Relaxed structures from a DFT study of S substituting for Si at the metastable form of the coincidence interface of C54 TiSi2(001) with N-terminated TiN(111)

They can include metastable forms and reference structures, such as a clean host or a free molecule. Learned potentials proposed many of the starting structures, and made any amorphous part.

A slab (N76SSi79Ti97, net moment 1.1 μB), relaxed in r2SCAN with the first 59 atoms held:
253
Lattice="11.873 4.1324 0 2.3153 12.3972 0 0 0 33.23" pbc="T T F"
Ti 6.681 12.847 12.448
Ti 1.513 0.639 12.522
Ti 5.979 2.877 12.541
Ti 7.616 5.262 12.514
Ti 4.733 5.464 12.549
Ti 12.098 7.407 12.549
Ti 9.21 7.651 12.517
Ti 6.356 7.856 12.505
Ti 3.435 8.077 12.505
Ti 7.928 10.238 12.548
Ti 5.11 10.427 12.481
Ti 3.102 3.053 12.57
Ti 10.534 5.026 12.566
Ti 1.791 5.681 12.616
Ti 10.799 10.035 12.579
Ti 2.23 10.663 12.608
Ti 12.423 12.433 12.615
Ti 9.538 12.677 12.582
Ti 11.206 15.053 12.567
N 4.486 2.087 13.59
N 1.609 2.26 13.645
N 10.602 6.675 13.614
N 7.726 6.929 13.596
N 1.984 7.333 13.628
N 6.113 4.529 13.705
N 6.452 9.472 13.668
N 5.291 12.108 13.702
N 9.004 4.4 13.827
N 9.258 9.31 13.815
N 3.703 9.65 13.781
N 10.833 11.763 13.75
N 7.948 11.984 13.769
N 2.391 12.278 13.806
N 9.711 14.342 13.759
N 12.093 9.033 13.856
N 12.606 14.183 13.867
N 3.217 4.712 14.22
N 4.814 7.095 14.188
Si 4.128 8.533 15.147
Ti 4.155 11.219 15.131
Si 6.618 12.36 15.052
Ti 9.077 11.016 15.167
Si 8.97 5.514 15.3
Ti 6.744 7.011 15.324
Ti 11.276 15.274 15.314
Si 1.839 1.852 15.378
Ti 4.311 2.91 15.352
Si 6.627 4.293 15.409
Si 4.253 5.746 15.351
Ti 11.431 7.12 15.373
Si 9.136 8.355 15.383
Si 6.536 9.832 15.397
Si 11.361 12.067 15.446
Si 13.204 13.62 15.448
Si 9.004 14.188 15.393
Si 11.645 4.557 15.455
Ti 1.834 7.019 15.526
Si 11.561 9.672 15.485
Si 1.997 4.238 15.583
N 4.492 2.131 6.512
N 1.606 2.35 6.519
N 8.991 4.295 6.523
N 6.107 4.515 6.523
N 3.222 4.738 6.53
N 10.604 6.695 6.522
N 7.722 6.906 6.512
N 4.834 7.121 6.518
N 1.954 7.342 6.543
N 12.217 9.093 6.538
N 9.342 9.304 6.518
N 6.455 9.517 6.503
N 3.566 9.732 6.517
N 10.96 11.694 6.539
N 8.079 11.915 6.509
N 5.188 12.133 6.5
N 2.306 12.348 6.519
N 12.568 14.083 6.536
N 9.697 14.304 6.526
Ti 2.987 1.401 7.331
Ti 11.981 5.747 7.349
Ti 9.1 5.964 7.343
Ti 6.218 6.186 7.342
Ti 7.836 8.576 7.332
Ti 4.951 8.792 7.333
Ti 9.45 10.969 7.347
Ti 6.569 11.188 7.317
Ti 3.688 11.401 7.332
Ti 8.185 13.583 7.337
Ti 7.484 3.575 7.351
Ti 4.6 3.794 7.351
Ti 1.721 4.011 7.361
Ti 3.334 6.402 7.363
Ti 10.717 8.356 7.354
Ti 2.071 9.008 7.37
Ti 12.329 10.752 7.383
Ti 11.067 13.358 7.368
Ti 12.682 15.75 7.356
N 1.493 0.676 8.874
N 5.998 2.849 8.875
N 3.105 3.077 8.881
N 10.494 5.024 8.886
N 7.62 5.236 8.879
N 4.72 5.457 8.894
N 1.838 5.677 8.906
N 12.101 7.426 8.886
N 9.222 7.636 8.881
N 6.335 7.842 8.867
N 3.453 8.063 8.886
N 10.834 10.031 8.911
N 7.962 10.245 8.867
N 5.07 10.464 8.858
N 2.19 10.673 8.89
N 12.447 12.419 8.912
N 9.579 12.639 8.891
N 6.693 12.862 8.865
N 11.199 15.027 8.9
Ti 4.495 2.157 10.019
Ti 1.605 2.348 10.042
Ti 9 4.295 10.035
Ti 10.609 6.686 10.038
Ti 7.711 6.892 10.024
Ti 4.83 7.115 10.024
Ti 9.339 9.3 10.03
Ti 6.451 9.512 10.016
Ti 3.571 9.724 10.036
Ti 8.079 11.912 10.008
Ti 5.183 12.124 9.985
Ti 9.698 14.315 10.037
Ti 6.108 4.52 10.07
Ti 3.227 4.74 10.069
Ti 1.956 7.326 10.096
Ti 12.222 9.088 10.065
Ti 10.96 11.697 10.091
Ti 2.311 12.333 10.059
Ti 12.584 14.076 10.069
N 6.578 11.177 11.228
N 2.993 1.411 11.26
N 7.504 3.576 11.299
N 4.599 3.806 11.309
N 1.728 4.014 11.32
N 12.001 5.738 11.29
N 9.12 5.966 11.294
N 6.207 6.177 11.291
N 3.331 6.391 11.328
N 10.719 8.375 11.299
N 7.827 8.576 11.267
N 4.96 8.772 11.256
N 2.069 9.005 11.328
N 9.433 10.984 11.322
N 3.706 11.385 11.295
N 11.063 13.375 11.332
N 8.192 13.595 11.264
N 12.706 15.745 11.328
N 12.322 10.753 11.353
Ti 3.023 9.064 17.394
Ti 7.818 9.075 17.425
Si 7.784 11.809 17.414
Ti 10.166 13.196 17.431
Ti 5.477 13.25 17.376
Si 7.79 3.54 17.539
Ti 5.462 4.997 17.485
Ti 10.213 4.953 17.459
Si 7.913 6.377 17.545
Si 5.426 7.723 17.492
Si 10.204 10.434 17.53
Si 5.452 10.579 17.476
Si 3.005 11.784 17.473
Si 12.572 14.672 17.524
Si 5.503 2.248 17.574
Si 0.786 2.265 17.617
Si 3.121 3.597 17.597
Si 3.148 6.336 17.571
Si 10.186 7.664 17.577
Ti 12.629 9.089 17.65
Si 12.509 11.758 17.698
Si 3.123 2.188 19.636
Si 10.169 3.585 19.642
Si 10.259 6.327 19.647
Si 7.803 7.709 19.617
Ti 5.435 9.119 19.605
Si 3.118 10.474 19.609
Si 7.857 10.486 19.58
Si 10.158 11.811 19.633
Si 5.387 11.851 19.6
Ti 7.803 13.202 19.637
Si 10.215 14.586 19.631
Ti 0.734 0.79 19.659
Si 0.692 3.544 19.729
Si 5.431 3.579 19.652
Ti 3.09 4.976 19.716
Ti 7.838 4.952 19.66
Si 5.492 6.389 19.655
Si 3.03 7.723 19.651
Ti 10.213 9.081 19.684
Ti 12.559 13.248 19.682
Si 12.607 10.484 19.764
Ti 6.692 2.906 21.747
Ti 9.028 7.024 21.747
Si 6.681 8.421 21.729
Ti 6.625 11.133 21.726
Ti 13.754 15.306 21.721
Si 4.288 1.539 21.762
Ti 1.937 2.895 21.814
Si 4.319 4.263 21.836
Si 9.081 4.28 21.775
Si 6.607 5.629 21.778
Si 11.406 5.617 21.789
Ti 4.251 7.041 21.803
Si 1.912 8.429 21.834
Si 11.397 8.423 21.842
Si 8.939 9.743 21.794
Si 4.227 9.789 21.797
Ti 11.332 11.14 21.84
Si 4.287 12.541 21.826
Si 9.027 12.523 21.783
Si 11.313 13.866 21.822
Si 1.874 5.649 21.882
Si 6.666 12.569 23.831
Si 8.831 13.902 23.831
Si 13.621 14.026 23.838
Si 2.027 1.531 23.911
Si 11.322 4.223 23.904
Si 1.74 4.327 23.925
Si 4.36 5.623 23.878
Si 8.944 5.661 23.884
Ti 6.601 7.014 23.93
Ti 11.35 6.969 23.913
Si 8.81 8.394 23.9
Si 4.393 8.501 23.914
Si 6.621 9.696 23.918
Ti 4.3 2.906 24.036
Si 6.725 4.244 23.989
Ti 1.975 7.074 24.049
Si 11.484 9.688 24.014
Ti 9.007 11.1 23.988
Ti 4.304 11.164 24.017
Si 11.559 12.459 24
Ti 11.33 15.292 23.956
Si 2.978 5.06 25.748
Si 2.996 9.166 25.651
Si 9.997 12.822 25.663
Si 0.844 0.565 25.756
Si 10.256 8.482 25.777
Si 6.886 11.191 25.755
Si 8.331 6.895 25.926
Ti 5.609 5.136 26.023
Ti 10.308 5.404 25.961
Ti 5.6 13.292 26.013
Ti 12.288 14.037 26.008
Ti 6.407 2.552 26.126
Si 8.32 4.011 26.336
S 6.319 7.37 26.508
Si 4.05 3.199 26.744

A slab (N76SSi79Ti97, net moment 1.4 μB), relaxed in r2SCAN with the first 59 atoms held:
253
Lattice="11.873 4.1324 0 2.3153 12.3972 0 0 0 33.23" pbc="T T F"
Ti 6.681 12.847 12.448
Ti 1.513 0.639 12.522
Ti 5.979 2.877 12.541
Ti 7.616 5.262 12.514
Ti 4.733 5.464 12.549
Ti 12.098 7.407 12.549
Ti 9.21 7.651 12.517
Ti 6.356 7.856 12.505
Ti 3.435 8.077 12.505
Ti 7.928 10.238 12.548
Ti 5.11 10.427 12.481
Ti 3.102 3.053 12.57
Ti 10.534 5.026 12.566
Ti 1.791 5.681 12.616
Ti 10.799 10.035 12.579
Ti 2.23 10.663 12.608
Ti 12.423 12.433 12.615
Ti 9.538 12.677 12.582
Ti 11.206 15.053 12.567
N 4.486 2.087 13.59
N 1.609 2.26 13.645
N 10.602 6.675 13.614
N 7.726 6.929 13.596
N 1.984 7.333 13.628
N 6.113 4.529 13.705
N 6.452 9.472 13.668
N 5.291 12.108 13.702
N 9.004 4.4 13.827
N 9.258 9.31 13.815
N 3.703 9.65 13.781
N 10.833 11.763 13.75
N 7.948 11.984 13.769
N 2.391 12.278 13.806
N 9.711 14.342 13.759
N 12.093 9.033 13.856
N 12.606 14.183 13.867
N 3.217 4.712 14.22
N 4.814 7.095 14.188
Si 4.128 8.533 15.147
Ti 4.155 11.219 15.131
Si 6.618 12.36 15.052
Ti 9.077 11.016 15.167
Si 8.97 5.514 15.3
Ti 6.744 7.011 15.324
Ti 11.276 15.274 15.314
Si 1.839 1.852 15.378
Ti 4.311 2.91 15.352
Si 6.627 4.293 15.409
Si 4.253 5.746 15.351
Ti 11.431 7.12 15.373
Si 9.136 8.355 15.383
Si 6.536 9.832 15.397
Si 11.361 12.067 15.446
Si 13.204 13.62 15.448
Si 9.004 14.188 15.393
Si 11.645 4.557 15.455
Ti 1.834 7.019 15.526
Si 11.561 9.672 15.485
Si 1.997 4.238 15.583
N 4.492 2.131 6.512
N 1.606 2.35 6.52
N 8.991 4.295 6.523
N 6.107 4.516 6.523
N 3.222 4.738 6.53
N 10.604 6.695 6.522
N 7.722 6.906 6.512
N 4.834 7.121 6.518
N 1.954 7.342 6.543
N 12.217 9.093 6.538
N 9.342 9.304 6.518
N 6.455 9.517 6.503
N 3.566 9.732 6.517
N 10.96 11.694 6.539
N 8.079 11.915 6.509
N 5.188 12.133 6.5
N 2.306 12.348 6.519
N 12.568 14.083 6.536
N 9.697 14.304 6.526
Ti 2.987 1.401 7.331
Ti 11.981 5.747 7.349
Ti 9.1 5.964 7.343
Ti 6.218 6.186 7.342
Ti 7.836 8.576 7.332
Ti 4.951 8.792 7.333
Ti 9.45 10.969 7.347
Ti 6.569 11.188 7.317
Ti 3.688 11.401 7.332
Ti 8.185 13.583 7.337
Ti 7.483 3.576 7.351
Ti 4.6 3.795 7.351
Ti 1.721 4.011 7.361
Ti 3.334 6.402 7.363
Ti 10.717 8.356 7.354
Ti 2.071 9.008 7.37
Ti 12.329 10.752 7.383
Ti 11.067 13.358 7.368
Ti 12.682 15.75 7.355
N 1.493 0.676 8.874
N 5.998 2.849 8.875
N 3.105 3.077 8.881
N 10.494 5.024 8.886
N 7.62 5.236 8.879
N 4.72 5.457 8.894
N 1.838 5.677 8.906
N 12.101 7.426 8.886
N 9.222 7.636 8.881
N 6.335 7.842 8.867
N 3.453 8.063 8.886
N 10.834 10.031 8.911
N 7.962 10.245 8.867
N 5.07 10.464 8.858
N 2.19 10.673 8.89
N 12.447 12.419 8.912
N 9.579 12.639 8.891
N 6.692 12.863 8.865
N 11.199 15.027 8.9
Ti 4.495 2.157 10.019
Ti 1.605 2.348 10.043
Ti 9 4.295 10.035
Ti 10.61 6.686 10.038
Ti 7.711 6.892 10.024
Ti 4.83 7.115 10.024
Ti 9.338 9.3 10.03
Ti 6.45 9.513 10.016
Ti 3.571 9.724 10.036
Ti 8.079 11.912 10.008
Ti 5.182 12.124 9.986
Ti 9.697 14.315 10.037
Ti 6.108 4.52 10.07
Ti 3.227 4.74 10.069
Ti 1.956 7.326 10.096
Ti 12.222 9.088 10.064
Ti 10.96 11.697 10.091
Ti 2.312 12.333 10.059
Ti 12.584 14.076 10.069
N 6.578 11.177 11.228
N 2.993 1.411 11.26
N 7.504 3.576 11.299
N 4.599 3.806 11.309
N 1.727 4.014 11.32
N 12.001 5.738 11.29
N 9.12 5.966 11.294
N 6.207 6.178 11.291
N 3.331 6.391 11.327
N 10.719 8.375 11.299
N 7.827 8.576 11.267
N 4.96 8.772 11.256
N 2.068 9.005 11.328
N 9.433 10.984 11.322
N 3.706 11.385 11.295
N 11.064 13.375 11.332
N 8.192 13.594 11.264
N 12.706 15.745 11.328
N 12.322 10.753 11.353
Ti 3.025 9.063 17.383
Ti 7.816 9.077 17.436
Si 7.788 11.815 17.419
Ti 10.168 13.202 17.432
Ti 5.477 13.253 17.379
Si 7.791 3.545 17.544
Ti 5.463 4.991 17.488
Ti 10.216 4.959 17.458
Si 5.428 7.715 17.494
Si 10.205 10.432 17.53
Si 5.454 10.58 17.475
Si 3.006 11.786 17.462
Si 12.571 14.676 17.519
Si 5.506 2.247 17.581
Si 0.788 2.275 17.616
Si 3.12 3.591 17.6
Si 3.15 6.329 17.565
Si 7.914 6.377 17.554
Si 10.185 7.666 17.579
Ti 12.632 9.089 17.647
Si 12.51 11.755 17.694
Ti 0.725 0.797 19.64
Si 10.161 3.595 19.628
Si 3.049 7.723 19.628
Si 7.812 7.704 19.639
Ti 5.45 9.114 19.6
Si 3.115 10.472 19.578
Si 7.848 10.495 19.592
Si 10.164 11.815 19.615
Si 5.391 11.857 19.595
Ti 7.796 13.208 19.649
Si 10.207 14.591 19.643
Si 3.121 2.19 19.651
Si 0.701 3.546 19.737
Si 5.438 3.566 19.67
Ti 3.106 4.97 19.714
Ti 7.833 4.953 19.676
Si 10.248 6.335 19.654
Si 5.511 6.38 19.655
Ti 10.219 9.085 19.691
Ti 12.563 13.244 19.674
Si 12.638 10.474 19.762
Si 4.218 9.804 21.725
Ti 6.605 11.156 21.749
Ti 13.749 15.28 21.686
Si 4.277 1.546 21.806
Ti 1.937 2.895 21.841
Ti 6.699 2.906 21.791
Si 4.334 4.237 21.847
Si 9.088 4.272 21.772
Si 6.592 5.607 21.836
Si 11.4 5.655 21.78
Ti 4.254 7.014 21.774
Ti 9.031 7.032 21.78
Si 1.926 8.398 21.806
Si 6.669 8.402 21.758
Si 8.951 9.772 21.772
Ti 11.354 11.147 21.801
Si 9.04 12.518 21.768
Si 4.278 12.551 21.777
Si 11.332 13.856 21.817
Si 1.882 5.611 21.885
Si 11.411 8.449 21.857
Si 11.462 4.204 23.782
Si 4.467 8.498 23.803
Si 8.813 13.801 23.826
Si 13.657 13.991 23.817
Si 1.852 1.446 23.946
Si 4.363 5.62 23.881
Si 9.053 5.567 23.931
Si 8.783 8.486 23.872
Si 6.616 9.733 23.944
Si 6.626 12.575 23.902
Ti 11.373 15.271 23.937
Ti 6.638 7.009 24.005
Ti 2.027 7.065 24.028
Ti 11.27 7.08 23.988
Si 11.577 9.774 23.972
Ti 4.293 11.147 23.971
Ti 8.963 11.117 23.971
Si 11.618 12.436 23.957
Ti 4.292 2.887 24.108
Si 1.726 4.231 24.061
Si 6.846 4.37 24.102
Si 10.09 12.744 25.64
Si 10.048 9.244 25.696
Si 3.115 9.275 25.716
Si 2.913 5.365 25.83
Si 6.52 11.127 25.821
Si 1.099 2.56 25.919
Ti 10.796 5.133 25.919
Si 9.017 7.011 25.893
Si 4.479 7.297 25.874
Ti 6.714 2.573 26.002
Ti 5.482 13.376 26.023
Ti 12.376 13.947 25.995
Ti 5.45 4.98 26.105
Si 8.702 3.922 26.411
S 4.498 2.811 26.733

A slab (N76Si80Ti97, net moment 1 μB), relaxed in r2SCAN with the first 59 atoms held:
253
Lattice="11.873 4.1324 0 2.3153 12.3972 0 0 0 33.23" pbc="T T F"
Ti 6.681 12.847 12.448
Ti 1.513 0.639 12.522
Ti 5.979 2.877 12.541
Ti 7.616 5.262 12.514
Ti 4.733 5.464 12.549
Ti 12.098 7.407 12.549
Ti 9.21 7.651 12.517
Ti 6.356 7.856 12.505
Ti 3.435 8.077 12.505
Ti 7.928 10.238 12.548
Ti 5.11 10.427 12.481
Ti 3.102 3.053 12.57
Ti 10.534 5.026 12.566
Ti 1.791 5.681 12.616
Ti 10.799 10.035 12.579
Ti 2.23 10.663 12.608
Ti 12.423 12.433 12.615
Ti 9.538 12.677 12.582
Ti 11.206 15.053 12.567
N 4.486 2.087 13.59
N 1.609 2.26 13.645
N 10.602 6.675 13.614
N 7.726 6.929 13.596
N 1.984 7.333 13.628
N 6.113 4.529 13.705
N 6.452 9.472 13.668
N 5.291 12.108 13.702
N 9.004 4.4 13.827
N 9.258 9.31 13.815
N 3.703 9.65 13.781
N 10.833 11.763 13.75
N 7.948 11.984 13.769
N 2.391 12.278 13.806
N 9.711 14.342 13.759
N 12.093 9.033 13.856
N 12.606 14.183 13.867
N 3.217 4.712 14.22
N 4.814 7.095 14.188
Si 4.128 8.533 15.147
Ti 4.155 11.219 15.131
Si 6.618 12.36 15.052
Ti 9.077 11.016 15.167
Si 8.97 5.514 15.3
Ti 6.744 7.011 15.324
Ti 11.276 15.274 15.314
Si 1.839 1.852 15.378
Ti 4.311 2.91 15.352
Si 6.627 4.293 15.409
Si 4.253 5.746 15.351
Ti 11.431 7.12 15.373
Si 9.136 8.355 15.383
Si 6.536 9.832 15.397
Si 11.361 12.067 15.446
Si 13.204 13.62 15.448
Si 9.004 14.188 15.393
Si 11.645 4.557 15.455
Ti 1.834 7.019 15.526
Si 11.561 9.672 15.485
Si 1.997 4.238 15.583
N 4.492 2.131 6.512
N 1.606 2.35 6.52
N 8.991 4.295 6.523
N 6.107 4.516 6.523
N 3.222 4.738 6.531
N 10.604 6.695 6.522
N 7.722 6.906 6.512
N 4.834 7.121 6.518
N 1.954 7.342 6.543
N 12.217 9.093 6.538
N 9.342 9.304 6.518
N 6.456 9.517 6.503
N 3.566 9.732 6.517
N 10.96 11.694 6.539
N 8.079 11.915 6.509
N 5.188 12.133 6.5
N 2.306 12.348 6.519
N 12.568 14.083 6.536
N 9.697 14.304 6.526
Ti 2.987 1.401 7.331
Ti 11.981 5.747 7.349
Ti 9.1 5.964 7.343
Ti 6.218 6.186 7.342
Ti 7.836 8.576 7.332
Ti 4.951 8.792 7.333
Ti 9.45 10.969 7.347
Ti 6.569 11.188 7.317
Ti 3.688 11.401 7.332
Ti 8.185 13.583 7.337
Ti 7.484 3.576 7.351
Ti 4.6 3.795 7.351
Ti 1.721 4.011 7.361
Ti 3.334 6.402 7.364
Ti 10.717 8.356 7.354
Ti 2.071 9.008 7.37
Ti 12.33 10.752 7.383
Ti 11.067 13.358 7.368
Ti 12.682 15.75 7.356
N 1.493 0.676 8.874
N 5.998 2.849 8.876
N 3.105 3.077 8.881
N 10.495 5.024 8.887
N 7.62 5.236 8.879
N 4.72 5.457 8.894
N 1.838 5.677 8.906
N 12.101 7.426 8.886
N 9.222 7.636 8.881
N 6.335 7.842 8.867
N 3.453 8.063 8.886
N 10.834 10.031 8.911
N 7.962 10.245 8.867
N 5.07 10.464 8.858
N 2.19 10.673 8.89
N 12.447 12.419 8.912
N 9.579 12.639 8.891
N 6.693 12.863 8.865
N 11.199 15.027 8.9
Ti 4.495 2.157 10.019
Ti 1.605 2.348 10.042
Ti 9 4.295 10.035
Ti 10.609 6.686 10.038
Ti 7.711 6.892 10.024
Ti 4.83 7.115 10.024
Ti 9.339 9.3 10.03
Ti 6.451 9.513 10.016
Ti 3.571 9.724 10.036
Ti 8.079 11.912 10.008
Ti 5.183 12.124 9.986
Ti 9.697 14.315 10.037
Ti 6.108 4.52 10.07
Ti 3.228 4.74 10.069
Ti 1.956 7.326 10.096
Ti 12.222 9.089 10.064
Ti 10.96 11.697 10.091
Ti 2.311 12.333 10.059
Ti 12.584 14.076 10.069
N 6.578 11.177 11.228
N 2.993 1.411 11.26
N 7.504 3.575 11.299
N 4.599 3.806 11.309
N 1.727 4.014 11.32
N 12.001 5.738 11.29
N 9.12 5.966 11.294
N 6.207 6.177 11.291
N 3.331 6.391 11.328
N 10.719 8.376 11.299
N 7.827 8.577 11.268
N 4.96 8.772 11.256
N 2.068 9.005 11.328
N 9.433 10.984 11.322
N 3.706 11.385 11.295
N 11.064 13.375 11.333
N 8.192 13.595 11.264
N 12.706 15.745 11.328
N 12.323 10.753 11.353
Ti 3.023 9.07 17.391
Ti 7.819 9.078 17.43
Si 7.785 11.807 17.424
Ti 10.166 13.194 17.435
Ti 5.477 13.251 17.374
Si 7.79 3.536 17.54
Ti 5.462 4.997 17.479
Ti 10.214 4.953 17.462
Si 7.913 6.38 17.546
Si 5.429 7.726 17.488
Si 10.206 10.434 17.537
Si 5.455 10.584 17.477
Si 3.005 11.79 17.47
Si 12.573 14.675 17.527
Si 5.503 2.239 17.574
Si 0.786 2.269 17.617
Si 3.121 3.592 17.593
Si 3.149 6.338 17.562
Si 10.189 7.666 17.581
Ti 12.631 9.092 17.65
Si 12.509 11.763 17.698
Si 3.125 2.188 19.636
Si 5.436 3.577 19.642
Si 10.171 3.584 19.649
Si 5.498 6.387 19.638
Si 3.032 7.725 19.633
Si 7.804 7.712 19.622
Ti 5.436 9.122 19.6
Si 3.104 10.486 19.605
Si 7.865 10.486 19.594
Si 10.161 11.807 19.647
Si 5.387 11.856 19.602
Ti 7.807 13.201 19.649
Si 10.221 14.584 19.635
Ti 0.731 0.795 19.659
Si 0.692 3.547 19.73
Ti 3.092 4.978 19.697
Ti 7.841 4.952 19.658
Si 10.259 6.328 19.651
Ti 10.21 9.081 19.697
Ti 12.56 13.247 19.689
Si 12.6 10.489 19.766
Ti 6.688 2.9 21.747
Ti 9.024 7.032 21.746
Si 6.676 8.429 21.738
Si 4.212 9.826 21.745
Ti 6.623 11.142 21.734
Ti 13.752 15.302 21.747
Si 4.285 1.543 21.771
Ti 1.938 2.898 21.813
Si 4.32 4.25 21.798
Si 9.068 4.281 21.775
Si 6.591 5.626 21.768
Si 11.407 5.618 21.792
Ti 4.255 7.047 21.769
Si 1.935 8.426 21.833
Si 8.949 9.731 21.832
Si 4.284 12.547 21.826
Si 9.032 12.518 21.804
Si 11.326 13.854 21.837
Si 1.889 5.66 21.856
Si 11.403 8.427 21.851
Ti 11.348 11.138 21.867
Si 4.366 5.617 23.836
Si 4.423 8.539 23.836
Si 6.658 12.568 23.848
Si 8.816 13.913 23.846
Si 2.035 1.533 23.908
Si 11.304 4.206 23.939
Si 1.797 4.379 23.895
Si 8.973 5.679 23.872
Ti 6.528 7.021 23.923
Ti 11.393 6.973 23.914
Si 8.766 8.37 23.924
Si 13.599 13.978 23.861
Ti 11.313 15.295 23.947
Ti 4.293 2.937 24.04
Si 6.721 4.238 23.976
Si 6.638 9.728 23.953
Si 11.49 9.652 24.046
Ti 9.009 11.094 24.021
Ti 4.304 11.161 24.014
Si 11.568 12.459 24.036
Ti 1.979 7.06 24.053
Si 10.211 8.454 25.743
Si 10.002 12.852 25.677
Si 0.834 0.589 25.751
Si 2.994 5.124 25.805
Si 3.047 9.29 25.768
Si 6.885 11.222 25.793
Si 8.034 6.558 25.924
Si 4.286 7.253 25.888
Ti 10.307 5.538 25.986
Ti 5.607 13.347 26.024
Ti 12.285 14.113 26.039
Ti 6.424 2.581 26.139
Ti 5.702 5.18 26.064
Si 8.331 4.063 26.407
Si 4.082 3.252 26.771
